Crystal record: LiAlSiSe4 (I-4)

This crystal was modelled from AgAlSiSe4 (I-4; itself a constructed crystal) by replacing Ag by Li.

The DFT code relaxed the cell in HSE06, with the DFT code's soft PAW datasets, plane waves to 420 eV, Gaussian smearing of 0.02 eV, and energies, forces and stresses corrected to twice the k-points along each axis by r2SCAN's change. A copy was also relaxed with r2SCAN, r2SCAN+D3(BJ)+SOC and the machine-learned potential PET-OMat-S.

Computing times, on virtual CPUs of a shared AMD EPYC server
Method | k-points | One run
HSE06 | 4×4×4 | 52 s on 2 CPUs
r2SCAN | 6×6×6 | 56 s on 1 CPU
r2SCAN+D3(BJ)+SOC | 6×6×6 | 69 s on 2 CPUs
HSE12 | 3×3×3 | 46 s on 1 CPU
PET-OMat-S | n/a | under 1 s on 1 CPU
One run is the wall time to compute the 7-atom cell from scratch, at fixed geometry with those k-points, plus any analysis of its bands, orbitals and charges, which differs between methods. Semilocal runs correct the energies, forces and stresses of HSE06 and HSE12 for a coarse k-mesh, and a single run's time leaves them out.

Tetragonal, I-4 (No. 82), with a = 5.798 Å, c = 10.115 Å
Al 2d (1/2, 0, 1/4)
Si 2b (0, 0, 1/2)
Se 8g (0.225, 0.229, 0.3695)
Li 2a (0, 0, 0)

Li has 4 Se at 2.60 Å; Al has 4 Se at 2.40 Å; Si has 4 Se at 2.28 Å.

Band gap (eV): HSE06 gives 3.68, r2SCAN gives 3.14, r2SCAN+D3(BJ)+SOC gives 2.99
Formation energy (eV/atom): HSE06 gives −0.911, r2SCAN gives −0.930, r2SCAN+D3(BJ)+SOC gives −0.925, PET-OMat-S gives −0.796
Volume per atom (Å³): HSE06 gives 24.29, r2SCAN gives 24.24, r2SCAN+D3(BJ)+SOC gives 23.54, PET-OMat-S gives 24.87
Bulk modulus (GPa): PET-OMat-S gives 26
Harmonic-mean electron mass (m_e): r2SCAN gives 0.843, r2SCAN+D3(BJ)+SOC gives 0.781
Harmonic-mean hole mass (m_e): r2SCAN+D3(BJ)+SOC gives 0.57
Shear modulus (GPa): PET-OMat-S gives 17
Debye temperature from elasticity (K): PET-OMat-S gives 248
Highest TO phonon at Γ (cm⁻¹): HSE06 gives 425, r2SCAN gives 418, PET-OMat-S gives 401

In HSE06 the gap is nearly direct.

At 0 K, HSE06 finds no imaginary vibration at the zone centre.